Relaxed structures: Pm-3m ScPd3(100) on F-43m BN(100)

4 cells of ScPd3(100) on 10 of BN(100), with [001] along [02-1]; the film is strained by +1.8% and +1.8% in the plane and −1.9% along its normal. The learned potential PET-MAD placed the film on the substrate, for up to three pairs of terminations. DFT then relaxed up to 6 Å on each side of the interface, with the rest of the substrate held and the rest of the film rigid, and the same atoms of each slab alone.

The strained slab of Pm-3m ScPd3(100) alone (36 Pd and 12 Sc atoms), relaxed in r2SCAN+rVV10:
48
Lattice="-2.5531 7.6592 0 -7.6592 -2.5531 0 0 0 23.04" pbc="T T F"
Sc -5.624 -0.64 6.845
Pd -8.178 0.636 6.755
Sc -1.795 0.636 6.845
Pd -4.348 1.913 6.755
Sc -6.901 3.189 6.845
Pd -9.454 4.466 6.755
Sc -3.071 4.466 6.845
Pd -5.625 5.742 6.755
Pd -7.539 -1.279 8.628
Pd -3.71 -0.002 8.628
Pd -6.263 1.274 8.628
Pd -8.816 2.551 8.628
Pd -2.433 2.551 8.628
Pd -4.986 3.828 8.628
Pd -7.539 5.104 8.628
Pd -3.71 6.381 8.628
Sc -5.625 -0.64 10.6
Pd -8.177 0.636 10.592
Sc -1.795 0.636 10.6
Pd -4.348 1.913 10.592
Sc -6.901 3.189 10.6
Pd -9.454 4.466 10.592
Sc -3.072 4.466 10.6
Pd -5.624 5.742 10.592
Pd -7.54 -1.279 12.497
Pd -3.711 -0.003 12.497
Pd -6.263 1.276 12.497
Pd -8.817 2.55 12.497
Pd -2.433 2.552 12.497
Pd -4.987 3.827 12.497
Pd -7.539 5.105 12.497
Pd -3.709 6.382 12.497
Pd -8.177 0.637 14.415
Pd -4.348 1.914 14.415
Pd -9.454 4.467 14.415
Pd -5.624 5.743 14.415
Sc -5.622 -0.64 14.494
Sc -1.793 0.636 14.494
Sc -6.899 3.189 14.494
Sc -3.069 4.466 14.494
Pd -7.54 -1.279 16.296
Pd -3.711 -0.003 16.296
Pd -6.262 1.274 16.295
Pd -8.817 2.55 16.296
Pd -2.432 2.55 16.295
Pd -4.987 3.827 16.296
Pd -7.538 5.104 16.295
Pd -3.709 6.38 16.295

The interface (80 B, 80 N, 36 Pd and 12 Sc atoms), relaxed in r2SCAN+rVV10:
208
Lattice="-2.5531 7.6592 0 -7.6592 -2.5531 0 0 0 38.4" pbc="T T F"
B -5.109 0.002 6.789
B -0.003 0.002 6.789
B -7.662 2.555 6.789
B -2.556 2.555 6.789
B -5.109 5.108 6.789
N -7.661 -1.284 7.173
N -5.107 -1.267 7.17
N -7.66 1.286 7.17
N -5.107 1.27 7.173
N -2.554 1.286 7.17
N -7.661 3.823 7.173
N -5.107 3.839 7.17
N -2.554 3.823 7.173
N -5.107 6.376 7.173
N -2.554 6.392 7.17
B -6.383 -1.276 8.077
B -3.828 -1.276 8.078
B -6.382 1.277 8.078
B -3.83 1.277 8.077
B -1.276 1.277 8.078
B -8.935 3.831 8.078
B -6.383 3.83 8.077
B -3.828 3.83 8.078
B -1.277 3.83 8.077
B -3.83 6.383 8.077
N -6.395 0 8.985
N -3.817 0 8.985
N -1.289 0 8.985
N -8.948 2.553 8.985
N -6.37 2.553 8.985
N -3.842 2.553 8.985
N -1.264 2.553 8.985
N -8.923 5.106 8.985
N -6.395 5.106 8.985
N -3.817 5.106 8.985
B -7.658 0.001 9.892
B -5.106 0 9.892
B -2.552 0.001 9.892
B 0 0 9.892
B -7.659 2.553 9.892
B -5.105 2.554 9.892
B -2.553 2.553 9.892
B -7.658 5.107 9.892
B -5.106 5.106 9.892
B -2.552 5.107 9.892
N -7.659 -1.276 10.781
N -5.106 -1.276 10.781
N -7.659 1.276 10.781
N -5.106 1.277 10.781
N -2.553 1.276 10.781
N -7.659 3.83 10.781
N -5.106 3.83 10.781
N -2.553 3.83 10.781
N -5.106 6.383 10.781
N -2.553 6.383 10.781
B -6.383 -1.276 11.684
B -3.83 -1.276 11.684
B -6.383 1.276 11.684
B -3.83 1.276 11.684
B -1.276 1.277 11.684
B -8.936 3.83 11.684
B -6.383 3.83 11.684
B -3.83 3.83 11.684
B -1.276 3.83 11.684
B -3.83 6.383 11.684
N -6.383 0 12.587
N -3.83 0 12.587
N -1.276 0 12.587
N -8.936 2.553 12.587
N -6.383 2.553 12.587
N -3.83 2.553 12.587
N -1.276 2.553 12.587
N -8.936 5.106 12.587
N -6.383 5.106 12.587
N -3.83 5.106 12.587
B -7.659 0 13.489
B -5.106 0 13.489
B -2.553 0 13.489
B 0 0 13.489
B -7.659 2.553 13.489
B -5.106 2.553 13.489
B -2.553 2.553 13.489
B -7.659 5.106 13.489
B -5.106 5.106 13.489
B -2.553 5.106 13.489
N -7.659 -1.276 14.392
N -5.106 -1.276 14.392
N -7.659 1.276 14.392
N -5.106 1.277 14.392
N -2.553 1.276 14.392
N -7.659 3.83 14.392
N -5.106 3.83 14.392
N -2.553 3.83 14.392
N -5.106 6.383 14.392
N -2.553 6.383 14.392
B -6.383 -1.276 15.295
B -3.83 -1.276 15.295
B -6.383 1.276 15.295
B -3.83 1.276 15.295
B -1.276 1.277 15.295
B -8.936 3.83 15.295
B -6.383 3.83 15.295
B -3.83 3.83 15.295
B -1.276 3.83 15.295
B -3.83 6.383 15.295
N -6.383 0 16.197
N -3.83 0 16.197
N -1.276 0 16.197
N -8.936 2.553 16.197
N -6.383 2.553 16.197
N -3.83 2.553 16.197
N -1.276 2.553 16.197
N -8.936 5.106 16.197
N -6.383 5.106 16.197
N -3.83 5.106 16.197
B -7.657 -0.001 17.104
B -5.105 0.002 17.095
B -2.554 0 17.109
B -0.004 0.002 17.092
B -7.658 2.552 17.107
B -5.112 2.563 17.093
B -2.539 2.55 17.094
B -7.659 5.106 17.104
B -5.118 5.114 17.094
B -2.549 5.101 17.092
N -7.66 -1.281 17.997
N -5.106 -1.272 17.993
N -7.647 1.298 18.024
N -5.097 1.291 17.984
N -2.533 1.293 18.003
N -7.67 3.807 18.021
N -2.525 3.809 17.997
N -5.122 3.857 17.995
N -5.134 6.369 18.006
N -2.577 6.373 17.982
B -3.82 3.825 18.843
B -6.373 -1.296 18.873
B -3.866 -1.268 18.947
B -6.346 1.297 18.904
B -3.809 1.295 18.881
B -1.255 1.264 18.938
B -8.99 3.807 18.887
B -3.867 6.376 18.889
B -8.889 1.231 18.96
B -6.408 3.875 18.957
N -6.331 0.029 19.736
N -3.838 2.566 19.746
N -8.988 5.065 19.735
N -3.813 5.085 19.747
N -3.785 0.041 19.788
N -1.327 -0.036 19.791
N -9.025 2.53 19.878
N -1.13 2.525 19.892
N -6.283 2.59 19.904
N -6.516 5.15 19.887
B -4.995 2.953 20.441
B -2.641 4.797 20.446
B -7.474 -0.158 20.532
B -2.555 0.035 20.545
B -7.833 4.97 20.543
Sc -5.055 0.734 21.38
Sc -2.608 7.095 21.473
Pd -7.746 2.962 21.677
Pd -3.92 4.013 22
Sc -1.61 2.637 22.055
Sc -6.202 5.359 22.12
Pd -6.563 -1.06 22.284
Pd -2.595 0.171 22.536
Pd -5.888 3.338 23.782
Pd -1.948 4.733 23.771
Pd -7.162 0.942 23.856
Pd -8.352 4.62 23.862
Pd -4.653 -0.423 24.02
Pd -3.405 2.196 23.98
Pd -4.424 5.854 24.043
Pd -0.667 0.851 24.118
Sc -1.38 2.824 25.829
Sc -6.469 5.261 25.836
Pd -6.455 -1.072 25.913
Pd -2.668 0.207 25.859
Sc -5.249 1.499 25.906
Pd -7.753 2.761 25.85
Pd -3.917 4.016 25.919
Sc -2.582 6.562 25.922
Pd -4.558 -0.434 27.78
Pd -7.112 0.841 27.78
Pd -0.728 0.842 27.78
Pd -3.282 2.117 27.78
Pd -5.834 3.396 27.78
Pd -8.388 4.67 27.78
Pd -2.005 4.672 27.78
Pd -4.559 5.947 27.78
Pd -6.472 -1.073 29.698
Pd -2.643 0.204 29.698
Pd -7.749 2.757 29.698
Pd -3.919 4.034 29.698
Sc -5.194 1.48 29.776
Sc -1.365 2.756 29.776
Sc -6.471 5.309 29.776
Sc -2.641 6.586 29.776
Pd -4.557 -0.436 31.578
Pd -7.112 0.841 31.578
Pd -0.727 0.841 31.578
Pd -3.282 2.117 31.578
Pd -5.833 3.394 31.578
Pd -8.389 4.671 31.578
Pd -2.004 4.67 31.578
Pd -4.559 5.947 31.578

The strained slab of Pm-3m ScPd3(100) alone (36 Pd and 12 Sc atoms), relaxed in r2SCAN+rVV10:
48
Lattice="-2.5531 7.6592 0 -7.6592 -2.5531 0 0 0 23.04" pbc="T T F"
Pd -7.656 -0.604 6.741
Pd -3.826 0.673 6.741
Pd -6.38 1.949 6.741
Pd -8.932 3.226 6.741
Pd -2.55 3.226 6.741
Pd -5.103 4.502 6.741
Pd -7.656 5.779 6.741
Pd -3.827 7.056 6.741
Pd -5.741 0.035 8.612
Sc -8.294 1.311 8.566
Pd -1.911 1.311 8.612
Sc -4.465 2.587 8.566
Pd -7.017 3.864 8.612
Sc -9.571 5.14 8.566
Pd -3.188 5.141 8.612
Sc -5.741 6.417 8.566
Pd -7.656 -0.604 10.542
Pd -3.826 0.673 10.542
Pd -6.38 1.95 10.542
Pd -8.932 3.226 10.542
Pd -2.55 3.227 10.542
Pd -5.103 4.503 10.542
Pd -7.656 5.78 10.542
Pd -3.826 7.056 10.542
Sc -8.294 1.31 12.432
Sc -4.465 2.586 12.432
Sc -9.571 5.139 12.432
Sc -5.741 6.416 12.432
Pd -5.74 0.036 12.457
Pd -1.911 1.313 12.457
Pd -7.017 3.865 12.457
Pd -3.187 5.142 12.457
Pd -7.655 -0.605 14.417
Pd -3.826 0.671 14.417
Pd -6.379 1.95 14.417
Pd -8.932 3.225 14.417
Pd -2.549 3.226 14.417
Pd -5.103 4.501 14.417
Pd -7.655 5.779 14.417
Pd -3.826 7.056 14.417
Pd -5.744 0.033 16.296
Sc -8.294 1.309 16.275
Pd -1.914 1.31 16.296
Sc -4.464 2.586 16.275
Pd -7.02 3.863 16.296
Sc -9.571 5.139 16.275
Pd -3.191 5.139 16.296
Sc -5.741 6.415 16.275
